Relaxed structures from a DFT study of an N vacancy near the interface of Si3N4 on the polar faces of Al0.25Ga0.75N

They can include metastable forms and reference structures, such as a clean host or a free molecule. Learned potentials proposed many of the starting structures, and made any amorphous part.

A periodic cell (Al40Ga110H42N291Si100, charge -2, net moment 1 μB), relaxed in HSE06:
583
Lattice="11.0371 11.4701 0 -11.9201 11.4701 0 -0.3003 -0.2072 23.7841" pbc="T T T"
H -4.11 10.321 0.017
H 7.259 10.425 0.053
N -1.264 1.221 0.482
N 0.039 6.648 0.536
N -1.712 12.68 0.481
N -0.397 18.114 0.54
N -2.29 4.437 0.684
N -2.744 15.89 0.678
N 0.755 3.539 0.84
N -0.894 9.71 0.848
N -7.172 11.092 0.765
N -4.924 13.466 0.802
N 6.589 13.483 0.837
N -8.086 14.2 0.828
N -5.827 16.512 0.752
N 5.661 16.517 0.788
N 1.691 20.381 0.849
N -1.342 21.165 0.833
N -3.156 7.396 0.928
N -6.225 8.057 0.92
N 5.258 8.074 0.928
N 3.413 14.202 0.867
N 0.313 15.012 0.86
N -3.607 18.863 0.923
N 3.106 5.825 0.974
N 2.141 8.938 0.982
N -3.99 10.437 1.01
N 7.5 10.454 1.034
N 4.43 11.165 0.959
N -10.275 11.899 0.963
N 1.229 11.916 1.02
N 2.667 17.29 0.975
Ga -3.168 13.975 1.243
Ga 1.831 7.149 1.327
Ga -1.308 7.887 1.339
Al -2.204 10.982 1.334
Al 9.274 10.99 1.33
Ga 8.334 14.006 1.259
Ga -1.775 19.344 1.338
Al 0.418 1.698 1.359
Ga -0.504 4.912 1.395
Al 4.767 6.302 1.448
Al -10.628 10.203 1.427
Al 0.908 10.18 1.431
Ga -5.372 11.755 1.408
Ga -8.549 12.382 1.436
Al -0.019 13.158 1.377
Ga -6.229 14.681 1.39
Ga 5.268 14.678 1.423
Ga -0.97 16.357 1.403
Ga -4.086 17.062 1.433
Ga 1.352 18.532 1.379
Ga 2.583 4.124 1.455
Ga -3.627 5.599 1.451
Ga -4.477 8.649 1.545
Ga 6.989 8.662 1.544
Ga -7.569 9.345 1.495
Ga 3.861 9.354 1.507
Ga 6.166 11.798 1.537
Ga 2.954 12.38 1.5
Ga 2.149 15.575 1.472
Al 4.331 17.754 1.465
N -2.254 10.955 3.248
N 9.25 10.951 3.248
N 0.369 1.768 3.276
N -2.666 2.536 3.271
N -0.508 4.86 3.309
N -1.37 7.858 3.301
N -0.087 13.252 3.292
N -3.126 13.998 3.254
N -0.955 16.333 3.316
N -1.807 19.324 3.298
N 0.431 21.556 3.334
N 2.584 4.059 3.403
N -3.644 5.564 3.375
N -6.647 6.343 3.384
N 4.841 6.344 3.374
N 1.737 7.101 3.399
N -7.575 9.333 3.421
N 0.844 10.121 3.377
N -5.39 11.685 3.362
N -8.418 12.435 3.382
N 3.066 12.449 3.44
N -6.253 14.803 3.351
N 5.234 14.809 3.381
N 2.14 15.54 3.419
N -4.087 17.029 3.36
N 1.296 18.594 3.377
N -4.526 8.627 3.454
N 6.97 8.631 3.458
N 3.94 9.348 3.471
N 6.133 11.709 3.459
Al 3.045 5.844 3.905
Al 2.149 8.869 3.936
Ga -0.924 9.667 3.938
Ga -10.225 11.929 3.916
Ga 1.246 11.935 3.928
Ga -1.82 12.726 3.95
Ga -4.919 13.493 3.92
Al 2.605 17.312 3.926
Ga -1.361 21.127 3.937
Ga -1.366 1.256 3.95
Ga 0.812 3.537 3.959
Ga -2.26 4.307 3.955
Ga -0.016 6.624 3.989
Ga -3.136 7.36 3.977
Al -6.255 8.092 4.016
Al 5.23 8.097 4.018
Ga -4.02 10.449 3.97
Ga 7.481 10.441 3.996
Ga -7.126 11.155 4.032
Ga 6.581 13.517 3.968
Ga -8.011 14.238 3.983
Ga 3.472 14.244 4.012
Ga 0.365 15.007 3.974
Ga -2.716 15.767 3.951
Al -5.826 16.539 3.967
Al 5.657 16.543 3.983
Ga -0.47 18.09 3.998
Ga -3.582 18.822 3.975
Al 1.705 20.334 4
Ga 4.366 11.154 4.055
N 3.012 5.84 5.841
N -1.374 1.232 5.903
N 0.78 3.548 5.914
N -2.224 4.308 5.904
N -5.368 5.055 5.867
N -0.036 6.562 5.943
N -3.146 7.369 5.914
N -6.285 8.138 5.895
N 5.212 8.127 5.9
N -9.31 8.857 5.901
N 2.169 8.861 5.879
N -0.95 9.659 5.89
N -4.056 10.463 5.923
N 7.44 10.457 5.943
N -10.22 11.935 5.891
N 1.256 11.95 5.907
N -1.822 12.705 5.902
N -4.929 13.432 5.897
N 6.557 13.448 5.931
N -8.019 14.222 5.925
N 0.336 15.025 5.929
N -2.664 15.774 5.903
N -5.801 16.512 5.853
N 2.56 17.323 5.855
N -0.469 18.034 5.949
N -3.573 18.831 5.913
N -1.377 21.124 5.889
N -7.106 11.134 5.984
N 4.381 11.145 6.008
N 3.46 14.238 5.95
Ga -2.705 2.508 6.522
Ga 2.575 4.057 6.511
Al -0.491 4.807 6.515
Ga -3.601 5.567 6.497
Ga -6.703 6.329 6.517
Ga 4.781 6.319 6.501
Al 1.729 7.103 6.455
Ga -1.364 7.881 6.525
Ga 6.988 8.644 6.507
Ga -4.501 8.652 6.504
Al -7.581 9.371 6.523
Al 3.898 9.368 6.498
Ga 0.84 10.149 6.524
Ga -10.642 10.152 6.55
Ga -2.266 10.922 6.546
Al -5.37 11.689 6.531
Al 6.117 11.69 6.538
Ga -3.157 13.973 6.515
Ga -6.247 14.733 6.527
Ga 5.231 14.741 6.546
Ga 2.129 15.53 6.53
Al -0.936 16.277 6.529
Ga -4.042 17.031 6.497
Al 1.282 18.57 6.495
Ga -1.804 19.347 6.54
Ga 0.393 1.745 6.555
Ga 9.222 10.921 6.555
Ga -8.462 12.441 6.56
Ga 3.016 12.443 6.565
Ga -0.054 13.215 6.562
N -0.49 4.779 8.406
N -3.655 5.553 8.431
N 1.725 7.087 8.35
N -4.539 8.629 8.448
N 6.959 8.623 8.446
N -7.56 9.331 8.413
N 3.93 9.327 8.392
N -5.385 11.688 8.435
N 6.106 11.686 8.44
N -0.931 16.261 8.425
N -4.091 17.021 8.434
N 1.282 18.566 8.386
N 0.418 1.698 8.524
N -2.718 2.5 8.46
N 2.611 4.001 8.471
N -6.656 6.317 8.476
N 4.832 6.306 8.457
N -1.382 7.913 8.463
N -10.634 10.189 8.521
N 0.843 10.192 8.5
N -2.271 10.915 8.497
N 9.217 10.912 8.504
N -8.497 12.47 8.522
N 2.983 12.474 8.527
N -0.027 13.173 8.532
N -3.164 13.972 8.458
N -6.288 14.752 8.486
N 5.189 14.756 8.5
N 2.167 15.48 8.49
N -1.814 19.379 8.482
Ga -2.28 4.309 9.021
Ga -0.045 6.599 8.986
Ga -3.168 7.361 9.009
Al -6.261 8.091 9.027
Al 5.23 8.082 8.998
Ga 4.314 11.131 9.047
Ga -2.723 15.779 9.035
Al -5.813 16.501 9.049
Ga -0.483 18.071 9.033
Ga -3.607 18.825 9.026
Ga -1.388 1.233 9.109
Ga 0.844 3.515 9.122
Al -5.376 5.034 9.05
Ga 3.025 5.813 9.063
Ga -9.327 8.858 9.111
Ga 2.155 8.854 9.066
Ga -4.053 10.409 9.085
Ga 7.429 10.403 9.091
Ga -7.169 11.135 9.063
Ga -1.832 12.703 9.111
Ga -4.941 13.47 9.093
Ga 6.54 13.468 9.091
Al -8.023 14.229 9.098
Al 3.454 14.226 9.105
Ga 0.4 14.984 9.136
Ga 2.577 17.285 9.094
Ga -0.915 9.691 9.181
Al -10.203 11.923 9.162
Al 1.277 11.918 9.157
Ga -1.361 21.16 9.199
N -2.296 4.302 10.941
N -5.363 4.997 10.941
N -0.05 6.624 10.899
N -3.153 7.375 10.915
N -6.283 8.081 10.913
N 5.226 8.067 10.87
N -5.792 16.461 10.94
N -3.581 18.837 10.934
N -1.415 1.285 11.049
N 2.964 5.833 11.005
N 2.178 8.789 11.016
N -4.055 10.406 11.048
N -7.218 11.043 11.003
N 4.269 11.043 10.984
N -8.021 14.231 10.996
N 3.457 14.231 11.003
N -2.727 15.773 10.959
N 2.513 17.308 11.04
N -0.468 18.103 10.957
N 0.812 3.49 11.117
N -9.312 8.803 11.078
N 7.428 10.398 11.054
N -10.24 11.915 11.08
N 1.244 11.91 11.074
N -1.851 12.752 11.055
N -4.885 13.447 11.062
N 6.59 13.446 11.059
N 0.375 14.958 11.132
N -0.921 9.741 11.196
N -1.369 21.215 11.218
Ga -0.523 4.858 11.508
Ga 4.78 6.275 11.546
Al 3.932 9.246 11.54
Ga -0.956 16.324 11.535
Al 0.348 1.702 11.638
Al -2.699 2.568 11.567
Ga -3.627 5.61 11.565
Ga -6.706 6.266 11.556
Al 1.64 7.059 11.596
Ga -1.39 7.889 11.587
Ga -4.509 8.589 11.555
Ga 6.97 8.578 11.577
Al -7.564 9.263 11.598
Ga -5.459 11.636 11.593
Ga 6.018 11.628 11.587
Al -0.082 13.161 11.642
Al -3.133 14.036 11.579
Ga -6.257 14.697 11.631
Ga 5.222 14.694 11.625
Ga -4.066 17.077 11.597
Ga -1.834 19.36 11.616
Ga -2.344 11.008 11.749
Ga -8.454 12.436 11.7
Ga 3.03 12.419 11.696
Al 1.217 18.537 11.679
Ga 2.596 4.063 11.77
Ga 9.123 11.02 11.761
Ga 2.159 15.519 11.782
Ga -10.546 10.116 11.867
Ga 0.96 10.092 11.853
H 0.233 1.479 13.213
H -0.181 12.96 13.223
H -8.257 12.579 13.278
H 3.253 12.583 13.273
N -2.539 2.928 13.37
N -0.717 5.18 13.428
N 5.015 6.106 13.434
N 1.317 7.127 13.425
N -4.536 8.26 13.437
N 4.085 8.697 13.415
N -5.83 11.506 13.425
N 5.669 11.519 13.423
N -2.959 14.388 13.383
N -3.439 5.738 13.479
N -6.493 6.099 13.453
N -1.536 7.787 13.475
N 6.964 8.254 13.46
N -1.122 16.649 13.465
N -3.841 17.206 13.514
N 0.929 18.621 13.549
N -1.952 19.262 13.506
N 2.926 4.284 13.643
N -7.451 8.687 13.551
N 1.621 9.779 13.728
N -6.36 14.611 13.733
N 5.131 14.618 13.737
N 2.5 15.745 13.658
H 4.214 9.62 13.848
N -9.931 9.829 13.817
N -2.901 11.444 13.807
N 8.579 11.469 13.808
Si -2.347 4.549 13.912
H -0.05 4.52 13.855
H -7.243 9.618 13.944
H -5.396 14.883 13.95
H 6.099 14.887 13.942
Si -2.762 16.004 13.941
H -0.454 15.985 13.884
Si -3.128 7.381 13.985
Si -6.025 7.611 14.034
Si -3.553 18.859 14.023
Si -0.243 6.823 14.076
Si 5.441 7.628 14.062
Si -0.676 18.296 14.121
Si 2.418 8.235 14.183
Si -7.4 16.146 14.203
Si 4.096 16.121 14.222
H 0.408 2.627 14.289
H -2.157 10.941 14.345
H 0.032 14.085 14.298
Si 1.912 19.814 14.315
H 9.316 10.979 14.365
Si -4.53 11.189 14.486
Si 6.957 11.194 14.494
Si -6.298 12.839 14.46
Si 5.197 12.843 14.456
Si -3.054 13.167 14.568
Si 8.404 13.192 14.565
N 0.52 3.375 14.98
N 0.131 14.818 15.01
Si 2.136 3.903 15.106
Si 0.985 10.476 15.085
Si -10.6 10.605 15.114
Si 1.732 15.372 15.125
N -4.642 12.853 15.15
N 6.833 12.867 15.162
N 1.167 12.161 15.401
N -10.407 12.274 15.382
N -0.74 10.585 15.453
N -1.265 22.128 15.532
N -2.303 4.3 15.579
N -2.698 15.726 15.604
N -5.838 7.655 15.743
N 2.92 7.707 15.663
N -3.081 7.804 15.69
N -1.768 13.245 15.743
N -8.576 14.232 15.693
N 2.922 14.224 15.712
N -3.489 19.309 15.729
N -1.39 1.836 15.775
N -0.431 6.757 15.833
N 5.628 7.719 15.777
N -4.923 10.172 15.776
N 6.593 10.195 15.803
N -7.279 11.96 15.751
N 4.254 11.988 15.769
N -7.251 16.336 15.923
N -0.849 18.247 15.87
Si -0.879 3.463 16.02
Si -1.279 14.87 16.031
N 4.241 16.313 15.957
N 2.328 19.512 16.006
Si -0.105 0.813 16.143
Si -0.483 12.192 16.09
Si -8.91 12.676 16.136
Si 2.616 12.657 16.145
H -2.484 5.081 16.191
N 1.869 5.204 16.243
H -2.863 16.507 16.224
Si -4.485 8.578 16.277
Si 6.992 8.582 16.305
N 1.491 16.719 16.251
N 1.306 9.7 16.642
Si -1.725 7.533 16.697
Si -7.144 7.933 16.743
Si 4.184 7.98 16.673
N -10.226 10.019 16.75
Si -6.256 10.873 16.751
Si 5.27 10.891 16.766
Si -7.434 14.87 16.834
Si -2.141 19.04 16.751
H -5.548 13.569 16.929
H 5.981 13.562 16.911
Si 4.078 14.823 16.856
Si 3.381 5.484 16.975
Si 0.461 5.767 17.006
Si 0.034 17.21 17.004
Si -0.318 10.086 17.061
Si 2.977 16.866 17.066
Si -0.839 21.668 17.149
N 4.153 9.638 17.322
Si -9.004 9.16 17.449
N -7.278 9.582 17.362
N -0.451 4.217 17.466
N -0.84 15.664 17.462
N -6.284 13.869 17.57
N 5.271 13.873 17.581
H -4.69 6.047 17.693
N -1.284 8.894 17.68
H -5.114 17.508 17.713
N -0.532 11.693 17.799
N -9.355 12.86 17.776
N 2.209 12.853 17.803
N -1.645 20.38 17.788
N -0.166 0.312 17.864
N -2.1 6.42 17.937
N 3.967 6.746 17.933
Si 2.492 9.703 17.891
N -2.522 17.878 17.943
N 3.451 4.07 18.034
N -4.456 8.774 17.992
N 7.071 8.774 18.021
N -5.169 11.61 17.998
N 6.402 11.599 18.046
N 3.582 18.181 17.957
N 3.04 15.481 18.08
H 1.871 11.999 18.244
H -9.908 12.126 18.191
N 0.586 6.767 18.45
H 8.331 13.607 18.445
N 0.154 18.211 18.435
Si -3.569 5.997 18.647
H -3.169 13.57 18.618
Si -4.207 10.388 18.692
Si 7.365 10.355 18.735
Si -3.986 17.43 18.659
Si -9.263 14.25 18.772
Si 2.22 14.206 18.833
Si -1.44 3.903 18.91
N -2.206 13.64 18.93
Si -1.837 15.328 18.898
N -1.848 2.213 18.985
Si -6.091 12.775 18.991
Si 5.498 12.8 19.002
N -3.148 4.439 19.211
Si -0.924 6.532 19.227
N -9.396 8.847 19.189
Si -1.514 12.09 19.223
N -3.555 15.859 19.195
Si -1.357 17.971 19.222
Si -1.128 0.692 19.284
Si -1.543 9.291 19.331
N -2.604 10.704 19.252
N 2.183 8.761 19.41
N 8.969 10.672 19.364
Si -1.819 20.765 19.491
Si 4.253 6.27 19.616
Si -5.015 8.134 19.563
Si 6.493 8.084 19.572
Si 1.441 10.303 19.715
Si 3.804 17.757 19.681
N 1.292 3.036 19.825
N -6.985 11.404 19.805
N 4.56 11.49 19.819
Si 1.143 18.732 19.791
N -0.568 4.987 19.933
Si 1.591 7.224 19.856
N -8.099 13.772 19.934
N 0.825 14.47 19.852
N -0.991 16.438 19.928
N -6.491 16.356 19.996
N -4.017 6.87 20.092
N -1.635 7.81 20.137
N -6.619 7.934 20.125
N 4.921 7.85 20.127
N -0.187 10.008 20.083
N 3.305 13.798 20.078
N 4.952 16.394 20.051
N 2.101 17.326 20.133
N -4.393 18.313 20.104
N 2.539 5.811 20.152
N 6.65 9.742 20.189
N -4.886 9.769 20.153
N -5.531 13.933 20.222
N 5.934 13.991 20.233
N -2.01 19.238 20.166
Si -4.396 4.089 20.311
Si -4.82 15.505 20.284
Si -9.779 10.071 20.429
N -9.804 11.8 20.357
N -0.485 21.367 20.449
Si 1.113 4.661 20.472
Si 0.667 16.111 20.481
Si 4.884 9.836 20.623
N 1.723 11.737 20.595
Si -8.176 12.222 20.642
Si -7.03 14.84 20.6
Si 4.432 14.856 20.645
Si -6.729 9.751 20.651
Si 3.355 12.227 20.723
H -0.478 10.637 20.836
Si 1.116 1.617 20.902
N -0.499 0.951 21.001
N -0.94 12.386 21.018
Si 0.681 13.049 20.988
H -0.842 22.186 20.954
Si -2.815 7.393 21.307
Si -3.213 18.834 21.317
N 0.638 7.363 21.398
H 0.182 8.27 21.354
N 0.251 18.836 21.409
H -0.296 19.695 21.36
N -8.367 9.89 21.53
Si -4.25 10.11 21.751
Si 7.294 10.089 21.794
N -4.141 4.343 22.048
N -3.557 11.753 22.018
N 7.951 11.75 22.033
N -4.569 15.779 22.026
N 0.743 4.847 22.184
N -1.96 6.055 22.211
N 8.231 8.738 22.174
N -3.321 8.758 22.159
N -5.972 10.167 22.245
N 0.327 16.301 22.193
N -2.369 17.495 22.216
N 5.573 10.194 22.294
H -4.363 12.321 22.294
N -7.876 12.425 22.32
N -7.416 15.117 22.256
N 4.079 15.109 22.31
Si -1.663 1.273 22.386
N 1.657 2.315 22.392
N -1.381 3.049 22.39
H -6.035 6.141 22.415
H 5.475 6.14 22.366
H 7.142 12.28 22.371
N 3.684 12.385 22.392
Si -2.107 12.718 22.377
N 1.236 13.781 22.445
N -1.805 14.503 22.394
Si -0.191 6.266 22.506
Si -0.609 17.712 22.502
Si -2.526 4.429 22.693
H 3.095 9.867 22.658
Si -2.96 15.87 22.686
Si -7.447 10.844 22.799
Si -6.156 16.225 22.778
Si 5.321 16.228 22.821
Si 0.359 3.37 22.901
Si -8.509 13.899 22.893
Si 2.998 13.866 22.935
Si -0.07 14.828 22.924
Si 4.148 10.846 23.02
H -1.202 9.491 23.61
H 1.457 20.162 23.613
H -1.695 20.94 23.595
H -3.507 7.341 23.702
H -6.495 7.897 23.685
H 4.961 7.923 23.693
H -3.959 18.824 23.698
